Relaxed structures from a DFT study of interstitial H in amorphous In-Ga-Zn oxide (In:Ga:Zn = 10:1:1)

They can include metastable forms and reference structures, such as a clean host or a free molecule. Learned potentials proposed many of the starting structures, and made any amorphous part.

A periodic cell (Ga6HIn60O105Zn6, charge +1), relaxed in r2SCAN:
178
Lattice="13.3122 0 0 0 13.3122 0 0 0 13.3122" pbc="T T T"
O 5.102 6.311 0.038
In 12.026 8.823 0.221
In 2.252 2.725 0.445
Zn 7.086 5.998 0.475
O 2.925 0.697 0.627
O 9.977 8.157 0.693
In 9.992 3.655 0.811
O 9.081 5.562 0.845
In 7.532 12.575 0.793
O 6.435 4.118 0.89
In 8.004 8.858 0.949
O 1.149 11.637 0.891
O 5.821 9.239 0.974
O 6.232 0.936 1.077
O 11.007 1.723 1.093
O 3.658 4.136 1.094
Zn 12.943 1.98 1.232
In 2.836 6.096 1.239
O 3.353 8.113 1.233
Zn 5.04 11.008 1.187
In 12.354 12.186 1.219
Ga 7.303 2.494 1.348
In 1.951 9.715 1.396
O 11.828 4.659 1.55
O 8.238 10.759 1.57
O 12.451 7.42 1.764
O 11.993 10.266 1.794
In 10.649 6.517 1.95
O 0.176 0.356 2.159
O 7.144 7.258 2.23
O 3.435 11.077 2.181
O 1.262 2.839 2.319
O 8.846 2.892 2.478
In 5.098 7.982 2.524
In 2.213 12.894 2.535
O 8.142 13.289 2.749
In 5.322 4.329 2.753
In 9.964 1.128 2.949
O 1.512 5.871 2.89
O 4.255 6.153 3.049
O 11.076 12.643 3.047
O 6.365 2.531 3.103
O 5.914 11.732 3.064
In 13.152 4.143 3.23
O 1.441 9.081 3.379
In 5.912 0.528 3.504
In 0.137 7.507 3.525
O 3.813 0.587 3.609
In 8.005 11.294 3.558
Ga 7.876 6.461 3.704
O 9.691 6.332 3.757
In 11.346 10.501 3.758
O 11.82 2.411 3.904
O 9.419 9.776 4.131
In 12.704 0.377 4.229
In 2.524 2.36 4.156
O 3.937 3.85 4.228
O 6.941 4.947 4.19
Ga 2.805 5.343 4.206
In 4.297 10.941 4.193
O 4.881 8.958 4.328
O 12.499 5.824 4.442
O 1.39 0.691 4.512
O 2.332 11.566 4.537
In 7.813 2.912 4.666
O 1.313 4.022 4.833
O 12.29 8.88 4.813
O 12.759 11.618 4.931
O 9.364 1.328 4.981
In 0.975 10.086 5.202
O 7.444 7.365 5.268
O 6.564 1.135 5.479
In 10.665 5.597 5.472
O 7.656 11.517 5.547
O 9.414 3.942 5.811
O 2.67 6.307 5.754
In 8.781 8.818 5.844
In 2.798 13.137 5.86
In 11.063 2.428 5.973
In 4.144 8 6.027
O 3.222 1.814 6.25
In 0.563 5.399 6.238
O 4.625 11.774 6.171
O 12.272 0.745 6.296
In 6.762 5.643 6.347
In 8.682 13.237 6.397
O 2.577 9.338 6.485
O 6.888 3.534 6.625
O 10.161 7.327 6.631
O 11.946 4.338 6.702
In 5.23 2.246 6.796
O 0.299 7.359 6.846
In 11.941 8.54 6.945
O 5.059 6.451 7.013
O 10.266 11.852 6.984
In 12.359 12.054 7.046
O 0.086 10.151 7.212
In 6.481 10.862 7.2
Zn 3.455 5.428 7.543
Zn 2.242 2.862 7.639
O 5.08 9.272 7.596
O 8.122 9.536 7.634
O 9.788 1.616 7.657
O 2.139 12.409 7.737
In 3.565 10.855 7.838
In 8.651 3.398 7.902
O 4.088 3.687 7.989
O 1.194 4.453 7.974
O 8.01 5.52 8.067
O 7.593 12.53 8.056
In 1.468 8.5 8.152
In 9.545 10.766 8.628
O 5.377 1.41 8.723
In 9.765 6.455 8.661
O 2.841 6.852 8.743
O 11.133 9.408 8.677
In 12.447 4.493 8.866
O 11.816 6.567 8.903
O 5.218 11.67 9.122
O 12.65 12.808 9.054
Ga 6.268 13.223 9.148
In 11.117 1.047 9.217
O 10.244 4.322 9.151
O 2.28 1.891 9.338
In 4.524 8.065 9.433
O 2.905 9.645 9.408
O 12.61 2.491 9.481
In 1.449 13.213 9.522
O 6.397 7.191 9.674
O 7.776 3.185 9.831
In 4.205 2.726 9.984
In 6.874 5.197 9.955
O 10.213 12.408 10.045
O 0.616 8.086 10.108
O 9.502 7.673 10.349
In 11.772 8.157 10.338
O 8.266 10.538 10.353
O 4.987 4.664 10.564
In 1.807 6.29 10.573
In 7.56 8.607 10.637
O 0.356 4.825 10.725
O 7.156 0.085 10.763
O 9.972 1.852 10.813
Ga 9.592 3.735 10.825
In 0.913 2.692 10.89
O 0.999 11.374 10.899
In 12.17 11.674 10.911
Ga 8.579 12.227 10.98
O 5.552 9.284 11.064
In 4.766 11.197 11.178
O 3.229 7.624 11.297
In 1.787 9.43 11.329
O 3.661 12.977 11.317
O 0.885 0.669 11.403
Zn 7.393 1.986 11.352
O 8.424 5.147 11.377
O 11.71 9.798 11.655
O 5.467 2.281 11.813
O 2.888 3.283 11.781
O 10.813 4.159 12.219
O 11.722 6.929 12.207
In 9.591 6.644 12.296
O 3.334 10.305 12.542
In 1.931 12.546 12.504
In 10.3 0.925 12.609
In 4.852 4.282 12.607
O 7.65 7.675 12.575
O 11.869 12.835 12.639
In 12.696 5.049 12.738
In 4.615 8.296 12.734
O 9.012 12.602 12.711
In 4.802 0.614 12.861
O 0.272 3.067 13.015
O 1.306 6.174 13.002
O 5.771 11.973 12.988
O 8.454 2.261 13.104
H 1.06 7.158 13.105
O 0.839 8.797 13.154

A periodic cell (Ga6HIn60O105Zn6, charge +1), relaxed in HSE06:
178
Lattice="13.3122 0 0 0 13.3122 0 0 0 13.3122" pbc="T T T"
O 5.124 6.312 -0.001
In 12.019 8.832 0.228
In 2.247 2.745 0.445
Zn 7.085 5.997 0.474
O 2.907 0.726 0.614
O 9.97 8.162 0.703
In 10 3.65 0.806
O 9.093 5.559 0.823
In 7.538 12.58 0.783
O 6.421 4.115 0.885
O 1.164 11.649 0.883
In 7.998 8.849 0.965
O 5.811 9.207 0.984
O 6.236 0.932 1.07
O 11.008 1.715 1.089
O 3.638 4.163 1.068
Zn 12.941 1.989 1.246
In 2.808 6.097 1.249
O 3.345 8.095 1.24
Zn 5.074 10.99 1.22
In 12.369 12.2 1.234
Ga 7.309 2.495 1.337
In 1.966 9.72 1.383
O 11.828 4.661 1.552
O 8.164 10.748 1.589
O 12.419 7.443 1.78
O 11.959 10.293 1.782
In 10.641 6.509 1.936
O 0.2 0.35 2.177
O 7.146 7.244 2.242
O 3.438 11.075 2.182
O 1.236 2.857 2.314
O 8.856 2.887 2.457
In 5.092 7.964 2.524
In 2.222 12.892 2.518
In 5.314 4.319 2.746
O 8.166 13.291 2.71
O 1.507 5.899 2.902
In 9.96 1.138 2.959
O 4.259 6.14 3.032
O 6.375 2.54 3.074
O 5.898 11.77 3.094
O 11.094 12.668 3.056
In 13.141 4.156 3.237
O 1.402 9.111 3.361
In 5.862 0.561 3.488
In 0.125 7.52 3.516
O 3.77 0.623 3.557
In 8.005 11.338 3.562
O 9.694 6.305 3.743
Ga 7.879 6.422 3.701
In 11.355 10.506 3.753
O 11.812 2.407 3.913
In 12.704 0.377 4.235
In 2.491 2.36 4.163
O 3.901 3.842 4.179
O 6.93 4.928 4.207
Ga 2.798 5.346 4.201
O 9.427 9.832 4.166
In 4.29 10.943 4.196
O 4.855 8.956 4.315
O 12.501 5.834 4.447
O 2.34 11.588 4.537
O 1.37 0.709 4.569
In 7.773 2.892 4.692
O 1.301 4.037 4.823
O 12.289 8.883 4.811
O 12.757 11.613 4.929
O 9.325 1.319 4.994
In 0.985 10.104 5.192
O 7.485 7.332 5.268
O 6.459 1.215 5.431
In 10.664 5.577 5.462
O 7.654 11.618 5.527
O 2.676 6.308 5.748
O 9.406 3.931 5.811
In 8.823 8.772 5.822
In 2.786 13.143 5.878
In 11.047 2.425 5.965
In 4.151 8.017 6.032
In 0.56 5.402 6.234
O 4.617 11.769 6.169
O 12.219 0.723 6.282
O 3.222 1.812 6.252
In 6.786 5.637 6.362
In 8.762 13.213 6.442
O 2.583 9.343 6.481
O 10.193 7.304 6.63
O 6.895 3.537 6.667
O 11.94 4.328 6.687
In 5.216 2.262 6.818
O 0.3 7.347 6.881
In 11.963 8.538 6.923
O 5.077 6.457 6.966
O 10.284 11.827 7.03
In 12.359 12.049 7.042
O 0.09 10.156 7.191
In 6.502 10.885 7.153
Zn 3.479 5.445 7.528
O 5.1 9.295 7.591
O 8.147 9.573 7.556
O 9.804 1.612 7.671
Zn 2.24 2.862 7.655
O 2.167 12.412 7.756
In 8.662 3.394 7.915
In 3.591 10.861 7.853
O 4.075 3.693 7.998
O 1.173 4.45 7.958
O 7.554 12.55 8.028
O 8.028 5.525 8.082
In 1.483 8.509 8.142
In 9.572 10.705 8.641
O 5.376 1.42 8.736
In 9.789 6.436 8.676
O 2.858 6.864 8.737
O 11.146 9.355 8.659
In 12.457 4.477 8.854
O 11.82 6.527 8.949
O 12.651 12.804 9.049
O 10.256 4.3 9.144
In 11.139 1.048 9.226
O 5.197 11.679 9.163
Ga 6.252 13.219 9.151
O 2.286 1.884 9.35
In 4.523 8.081 9.446
O 2.906 9.639 9.398
O 12.629 2.491 9.481
In 1.434 13.217 9.514
O 6.387 7.191 9.683
O 7.813 3.188 9.851
In 4.208 2.726 9.992
In 6.904 5.205 9.968
O 10.231 12.374 10.045
O 0.623 8.1 10.096
O 9.497 7.678 10.335
In 11.784 8.141 10.339
O 8.274 10.519 10.333
In 1.793 6.31 10.544
O 5.041 4.628 10.572
In 7.551 8.599 10.648
O 7.178 0.076 10.741
O 0.381 4.83 10.722
O 10.019 1.836 10.824
Ga 9.612 3.721 10.825
In 0.925 2.696 10.89
O 0.994 11.376 10.913
In 12.172 11.671 10.93
Ga 8.589 12.213 10.96
O 5.549 9.276 11.073
In 4.761 11.185 11.21
O 3.215 7.611 11.291
In 1.782 9.432 11.332
O 0.869 0.672 11.379
Zn 7.374 1.976 11.351
O 8.469 5.165 11.353
O 3.651 12.946 11.369
O 11.724 9.784 11.645
O 5.45 2.259 11.825
O 2.893 3.279 11.776
O 10.829 4.131 12.226
O 11.712 6.924 12.213
In 9.592 6.665 12.292
O 3.345 10.243 12.54
In 1.901 12.581 12.5
In 10.295 0.911 12.62
In 4.849 4.283 12.603
O 7.673 7.694 12.576
In 12.693 5.039 12.722
In 4.593 8.285 12.736
O 9.002 12.596 12.695
O 11.861 12.819 12.656
In 4.789 0.608 12.882
O 0.284 3.068 13.007
O 1.279 6.176 13.027
O 5.764 11.972 13.008
O 8.457 2.26 13.093
H 1.034 7.149 13.119
O 0.829 8.818 13.161

A periodic cell (Ga6HIn60O105Zn6, charge -1), relaxed in r2SCAN:
178
Lattice="13.3122 0 0 0 13.3122 0 0 0 13.3122" pbc="T T T"
In 12.063 8.862 0.238
In 2.251 2.737 0.439
Zn 7.151 5.952 0.467
O 2.963 0.683 0.559
O 9.989 8.2 0.708
In 10.025 3.675 0.816
O 6.451 4.086 0.837
O 9.105 5.592 0.834
Zn 4.78 10.893 0.776
O 5.815 9.24 0.918
O 1.203 11.675 0.896
In 7.451 12.5 0.905
O 6.2 0.937 1.036
In 8.007 8.88 1.002
O 11.043 1.732 1.143
O 3.662 4.148 1.059
O 3.372 8.1 1.094
In 2.701 6.119 1.153
Zn 12.975 1.96 1.303
Ga 7.32 2.474 1.32
In 12.426 12.22 1.282
In 1.949 9.692 1.43
O 11.84 4.7 1.546
O 8.172 10.737 1.746
O 12.46 7.457 1.772
O 12.044 10.299 1.845
In 10.657 6.553 1.95
O 7.12 7.257 2.244
O 3.517 11.002 2.16
O 0.295 0.352 2.293
O 1.241 2.862 2.318
O 8.852 2.934 2.445
In 2.304 12.813 2.429
In 5.053 7.973 2.461
O 8.156 0.043 2.708
In 5.261 4.325 2.683
O 1.463 5.904 2.867
In 9.931 1.148 2.978
O 6.351 2.571 3.015
O 4.195 6.144 2.96
O 11.137 12.706 3.062
In 13.131 4.202 3.219
O 5.924 11.914 3.152
O 1.475 9.08 3.386
In 5.769 0.642 3.452
In 0.132 7.542 3.538
O 3.635 0.683 3.556
O 9.659 6.308 3.722
Ga 7.838 6.414 3.711
In 11.354 10.55 3.801
In 7.954 11.35 3.758
O 11.872 2.477 3.917
In 2.404 2.368 4.202
O 3.87 3.84 4.165
O 6.867 4.918 4.178
Ga 2.787 5.36 4.16
O 4.609 8.87 4.236
O 9.494 9.826 4.218
In 4.422 10.922 4.207
In 12.698 0.393 4.281
O 12.463 5.881 4.45
O 2.37 11.635 4.444
In 7.743 2.939 4.665
O 1.274 4.088 4.806
O 12.362 8.923 4.825
O 1.191 0.914 5.032
O 9.353 1.549 4.989
O 12.815 11.635 4.972
H 8.824 12.323 5.046
In 1.038 10.123 5.189
O 7.467 7.243 5.316
O 6.987 10.253 5.291
O 6.4 1.274 5.361
In 10.632 5.711 5.489
O 2.645 6.322 5.719
In 8.58 8.893 5.841
In 11.067 2.578 5.928
O 9.392 4.074 5.872
In 2.802 13.156 5.858
In 4.119 7.967 6.018
O 11.789 0.607 6.233
In 0.56 5.446 6.226
O 4.571 11.812 6.167
O 3.272 1.83 6.254
In 6.736 5.628 6.41
O 2.568 9.326 6.501
In 9.238 13.303 6.498
O 6.915 3.55 6.679
O 11.952 4.401 6.71
O 10.141 7.416 6.652
In 5.233 2.286 6.79
O 0.271 7.368 6.906
In 11.934 8.6 6.922
O 5.005 6.42 7.049
O 10.399 11.63 7.112
In 12.454 12.028 7.096
O 0.14 10.142 7.229
In 6.505 10.769 7.232
Zn 2.255 2.839 7.613
Zn 3.376 5.419 7.617
O 5.039 9.216 7.621
O 9.823 1.671 7.745
O 2.12 12.384 7.726
O 8.157 9.481 7.808
In 3.566 10.841 7.799
O 7.645 12.551 7.752
In 8.678 3.456 7.926
O 1.241 4.45 7.91
O 4.099 3.691 8.014
O 8.003 5.565 8.137
In 1.456 8.497 8.203
O 5.448 1.408 8.687
In 9.79 6.496 8.659
O 2.8 6.841 8.832
O 11.258 9.373 8.752
In 9.629 10.643 8.761
In 12.483 4.51 8.867
O 11.83 6.556 8.951
O 5.349 11.678 9.005
Ga 6.426 13.24 8.969
O 12.688 12.834 9.061
O 10.273 4.337 9.173
In 11.169 1.066 9.284
O 2.296 1.876 9.313
O 12.669 2.487 9.424
In 4.502 8.056 9.42
O 2.926 9.694 9.427
In 1.502 13.202 9.524
O 6.355 7.177 9.764
O 7.837 3.208 9.864
In 4.237 2.683 9.962
In 6.889 5.194 10.009
O 10.264 12.405 10.104
O 0.659 8.093 10.181
O 9.512 7.706 10.351
In 11.836 8.136 10.39
O 8.295 10.555 10.427
O 7.277 0.102 10.603
O 4.987 4.645 10.558
In 7.57 8.623 10.604
O 0.356 4.781 10.672
In 1.808 6.303 10.773
O 10.04 1.863 10.874
In 0.936 2.67 10.888
Ga 9.632 3.758 10.854
O 1.015 11.363 10.876
O 5.565 9.334 11.027
In 4.81 11.257 11.034
In 12.213 11.687 10.963
Ga 8.624 12.235 11.04
O 3.693 13.035 11.173
Zn 7.458 1.955 11.328
O 3.278 7.713 11.329
O 0.885 0.634 11.392
O 8.457 5.177 11.412
In 1.849 9.449 11.374
O 11.671 9.816 11.674
O 5.543 2.267 11.753
O 2.945 3.146 11.767
O 10.858 4.179 12.239
O 11.744 6.941 12.239
In 9.609 6.706 12.303
O 3.358 10.548 12.517
In 2.004 12.517 12.456
In 4.867 4.236 12.593
O 7.665 7.753 12.575
In 10.284 0.908 12.687
In 12.772 5.042 12.742
In 4.805 8.169 12.662
O 11.864 12.826 12.706
In 4.824 0.631 12.782
O 8.942 12.622 12.783
O 1.452 5.813 12.863
O 5.805 11.995 12.875
O 0.266 2.977 13.01
O 8.491 2.269 13.088
O 0.828 9.004 13.155
O 5.241 6.251 13.278

A periodic cell (Ga6HIn60O105Zn6, charge -1), relaxed in r2SCAN:
178
Lattice="13.3122 0 0 0 13.3122 0 0 0 13.3122" pbc="T T T"
In 12.053 8.862 0.234
In 2.24 2.75 0.417
Zn 7.136 5.968 0.451
O 2.949 0.707 0.577
O 9.982 8.196 0.704
In 10.013 3.683 0.801
O 6.441 4.099 0.831
O 9.09 5.595 0.83
Zn 4.779 10.924 0.833
O 5.807 9.255 0.94
O 1.193 11.693 0.947
In 7.447 12.497 0.898
O 6.215 0.948 1.023
In 8 8.881 0.994
O 11.009 1.743 1.115
O 3.657 4.154 1.054
O 3.357 8.106 1.118
Zn 12.949 1.982 1.24
In 2.69 6.122 1.158
Ga 7.315 2.49 1.308
In 12.394 12.219 1.262
In 1.95 9.719 1.445
O 11.832 4.698 1.538
O 8.209 10.741 1.724
O 12.454 7.453 1.767
O 12.006 10.304 1.833
In 10.651 6.551 1.943
O 0.216 0.392 2.207
O 7.115 7.261 2.239
O 3.494 11.039 2.189
O 1.255 2.879 2.296
O 8.847 2.939 2.442
In 5.049 7.969 2.47
In 2.245 12.861 2.535
O 8.139 0.044 2.715
In 5.265 4.327 2.676
O 1.461 5.899 2.877
In 9.924 1.151 2.957
O 6.359 2.574 3.021
O 4.19 6.14 2.959
O 5.941 11.877 3.111
O 11.112 12.709 3.074
In 13.14 4.191 3.21
In 5.841 0.618 3.439
O 1.45 9.087 3.391
O 3.738 0.675 3.539
In 0.121 7.542 3.535
O 9.657 6.317 3.72
Ga 7.837 6.416 3.701
In 7.952 11.32 3.738
In 11.354 10.559 3.799
O 11.865 2.487 3.908
In 2.468 2.376 4.147
In 12.692 0.423 4.248
O 3.905 3.858 4.195
O 6.869 4.92 4.166
Ga 2.79 5.361 4.165
O 4.583 8.854 4.244
O 9.494 9.842 4.237
In 4.45 10.91 4.208
O 12.465 5.872 4.444
O 2.412 11.568 4.497
O 1.348 0.723 4.636
In 7.763 2.95 4.653
O 1.283 4.053 4.809
O 12.345 8.925 4.824
O 9.381 1.531 4.984
O 12.807 11.656 4.961
H 8.71 12.315 5.072
In 1.02 10.117 5.204
O 7.448 7.239 5.305
O 6.949 10.231 5.266
O 6.446 1.25 5.382
In 10.629 5.707 5.483
O 2.623 6.322 5.719
In 8.557 8.884 5.831
In 2.827 13.135 5.849
In 11.086 2.565 5.94
O 9.391 4.061 5.856
In 4.096 7.968 6.031
O 3.211 1.823 6.235
In 0.554 5.444 6.212
O 4.596 11.801 6.19
O 12.1 0.747 6.282
In 6.71 5.621 6.391
In 9.041 0.036 6.495
O 2.545 9.318 6.529
O 10.124 7.415 6.639
O 6.898 3.544 6.662
O 11.942 4.414 6.709
In 5.207 2.279 6.763
O 0.258 7.371 6.901
In 11.919 8.6 6.922
O 4.986 6.413 7.043
O 10.378 11.819 7.134
In 12.458 12.081 7.085
O 0.109 10.165 7.228
In 6.465 10.763 7.212
Zn 2.229 2.846 7.614
Zn 3.357 5.422 7.623
O 5.018 9.214 7.633
O 9.822 1.671 7.704
O 2.108 12.405 7.723
O 8.157 9.527 7.775
In 3.54 10.841 7.813
O 7.569 12.544 7.783
In 8.67 3.465 7.91
O 1.228 4.463 7.909
O 4.078 3.684 7.987
O 7.986 5.569 8.113
In 1.435 8.493 8.214
In 9.766 6.511 8.646
O 5.397 1.406 8.671
O 11.214 9.407 8.727
In 9.61 10.713 8.721
O 2.788 6.844 8.84
In 12.465 4.532 8.861
O 11.808 6.584 8.935
O 5.292 11.669 9.036
Ga 6.347 13.231 8.999
O 12.686 12.835 9.085
O 10.253 4.355 9.159
In 11.16 1.064 9.259
O 2.277 1.882 9.312
O 12.642 2.507 9.421
In 4.486 8.064 9.44
O 2.902 9.7 9.443
In 1.505 13.202 9.551
O 6.355 7.196 9.742
O 7.816 3.214 9.842
In 4.215 2.699 9.954
In 6.877 5.209 9.989
O 10.236 12.427 10.103
O 0.633 8.107 10.185
O 9.498 7.711 10.345
In 11.802 8.162 10.374
O 8.276 10.569 10.399
O 4.978 4.657 10.541
O 7.238 0.114 10.609
In 7.559 8.638 10.61
O 0.334 4.802 10.665
O 10.027 1.879 10.847
Ga 9.615 3.767 10.84
In 1.79 6.314 10.779
In 0.912 2.686 10.875
O 1.009 11.385 10.909
O 5.552 9.335 11.043
In 12.196 11.695 10.954
Ga 8.592 12.245 11.029
In 4.773 11.249 11.066
O 3.662 13.031 11.202
Zn 7.427 1.974 11.319
O 3.257 7.721 11.336
O 0.884 0.659 11.411
O 8.435 5.182 11.399
In 1.824 9.461 11.387
O 2.922 3.189 11.747
O 11.659 9.827 11.668
O 5.511 2.277 11.751
O 10.838 4.207 12.223
O 11.733 6.958 12.228
In 9.602 6.701 12.295
In 1.977 12.542 12.506
In 4.851 4.259 12.581
O 7.662 7.755 12.571
O 3.35 10.521 12.552
In 10.262 0.918 12.656
In 12.757 5.064 12.736
In 4.761 8.206 12.687
O 11.841 12.836 12.687
In 4.805 0.64 12.8
O 8.922 12.634 12.769
O 1.437 5.829 12.868
O 5.784 12 12.892
O 0.25 3.009 12.99
O 8.476 2.293 13.068
O 0.815 9.026 13.173
O 5.224 6.273 13.268

A periodic cell (Ga6HIn60O105Zn6, charge -1), relaxed in HSE06:
178
Lattice="13.3122 0 0 0 13.3122 0 0 0 13.3122" pbc="T T T"
In 12.047 8.875 0.237
In 2.244 2.755 0.428
O 2.955 0.712 0.549
Zn 7.149 5.947 0.466
O 9.972 8.206 0.716
In 10.021 3.675 0.804
O 6.426 4.084 0.844
O 9.106 5.592 0.808
Zn 4.772 10.868 0.773
O 5.785 9.204 0.918
O 1.21 11.7 0.887
In 7.458 12.504 0.901
O 6.21 0.933 1.04
O 3.637 4.182 1.03
In 7.989 8.87 1.008
O 11.031 1.734 1.127
In 2.652 6.122 1.148
O 3.348 8.085 1.098
Zn 12.963 1.979 1.295
Ga 7.316 2.477 1.309
In 12.433 12.243 1.282
In 1.945 9.709 1.424
O 11.831 4.707 1.541
O 12.425 7.485 1.78
O 12.006 10.335 1.822
O 8.089 10.72 1.757
In 10.645 6.55 1.929
O 3.507 11.017 2.158
O 0.299 0.364 2.289
O 1.223 2.888 2.304
O 7.11 7.255 2.253
O 8.85 2.922 2.417
In 2.302 12.831 2.417
In 5.033 7.965 2.466
O 8.179 0.016 2.693
In 5.249 4.323 2.679
O 1.45 5.934 2.865
O 4.191 6.14 2.945
In 9.92 1.149 2.973
O 6.351 2.576 3.011
O 11.152 12.737 3.058
In 13.115 4.213 3.219
O 5.901 11.955 3.213
O 1.428 9.117 3.369
O 3.616 0.713 3.523
In 5.735 0.672 3.465
In 0.112 7.562 3.526
O 9.661 6.285 3.7
Ga 7.842 6.399 3.705
In 11.354 10.568 3.783
In 7.928 11.361 3.76
O 11.867 2.492 3.917
O 3.838 3.847 4.126
Ga 2.771 5.373 4.146
In 2.387 2.379 4.193
O 6.863 4.915 4.179
O 4.583 8.879 4.23
O 9.502 9.877 4.243
In 4.399 10.93 4.208
In 12.7 0.413 4.278
O 12.46 5.897 4.449
O 2.365 11.654 4.449
In 7.725 2.946 4.676
O 1.262 4.105 4.788
O 12.358 8.939 4.816
O 1.201 0.916 5.011
O 9.334 1.557 4.982
O 12.793 11.649 4.965
H 8.815 12.331 5.05
In 1.021 10.15 5.183
O 7.513 7.224 5.317
O 6.977 10.243 5.278
O 6.37 1.318 5.36
In 10.625 5.709 5.478
O 2.622 6.338 5.7
In 8.574 8.903 5.823
In 11.053 2.578 5.917
O 9.39 4.076 5.874
In 2.788 13.165 5.869
In 4.087 7.983 6.012
O 11.833 0.645 6.229
O 3.277 1.831 6.247
In 0.548 5.455 6.215
O 4.543 11.799 6.172
In 6.745 5.639 6.416
In 9.162 0.01 6.505
O 2.541 9.335 6.502
O 10.156 7.407 6.645
O 6.911 3.566 6.693
O 11.942 4.402 6.694
In 5.225 2.302 6.813
O 0.252 7.363 6.935
In 11.936 8.603 6.899
O 4.996 6.422 6.979
In 12.409 12.047 7.08
O 0.11 10.168 7.207
In 6.482 10.767 7.209
O 10.362 11.711 7.164
Zn 2.251 2.841 7.618
Zn 3.382 5.437 7.614
O 5.015 9.222 7.621
O 9.809 1.669 7.737
O 2.136 12.405 7.743
O 7.553 12.577 7.704
O 8.16 9.523 7.764
In 3.55 10.845 7.808
In 8.68 3.467 7.927
O 1.221 4.453 7.884
O 4.081 3.697 8.02
O 8.005 5.577 8.142
In 1.447 8.498 8.2
O 5.426 1.417 8.7
In 9.796 6.497 8.655
O 11.241 9.349 8.724
O 2.801 6.854 8.835
In 9.634 10.627 8.76
In 12.483 4.504 8.852
O 11.817 6.535 8.988
O 5.319 11.669 9.028
Ga 6.38 13.232 8.972
O 12.667 12.841 9.052
O 10.272 4.33 9.159
In 11.162 1.074 9.272
O 2.286 1.878 9.318
O 12.661 2.492 9.428
In 4.482 8.079 9.432
O 2.895 9.691 9.416
In 1.457 13.219 9.509
O 6.334 7.191 9.758
O 7.854 3.223 9.867
In 4.224 2.691 9.969
In 6.907 5.216 10.015
O 10.265 12.387 10.116
O 0.646 8.11 10.175
O 9.489 7.716 10.329
In 11.825 8.138 10.381
O 8.286 10.549 10.405
O 7.281 0.097 10.577
O 5.032 4.617 10.559
In 7.55 8.626 10.612
O 0.361 4.785 10.657
Ga 9.638 3.756 10.844
In 1.774 6.329 10.772
O 10.057 1.856 10.87
In 0.933 2.678 10.883
O 0.994 11.379 10.885
O 5.543 9.331 11.043
In 12.198 11.693 10.979
Ga 8.618 12.228 11.026
In 4.806 11.256 11.058
O 3.703 13.024 11.216
Zn 7.432 1.956 11.31
O 3.247 7.724 11.328
O 0.891 0.644 11.379
O 8.482 5.198 11.389
In 1.824 9.466 11.374
O 11.675 9.81 11.661
O 5.519 2.256 11.767
O 2.935 3.17 11.755
O 10.861 4.157 12.236
O 11.719 6.945 12.234
In 9.598 6.732 12.29
In 1.998 12.535 12.446
O 3.346 10.536 12.513
In 4.861 4.241 12.585
O 7.684 7.781 12.568
In 10.268 0.909 12.681
In 12.754 5.039 12.718
In 4.766 8.159 12.664
O 11.847 12.827 12.712
In 4.821 0.628 12.806
O 8.925 12.628 12.768
O 1.409 5.844 12.857
O 5.799 11.994 12.895
O 0.274 2.989 12.997
O 8.48 2.277 13.072
O 5.27 6.251 13.219
O 0.81 9.041 13.161
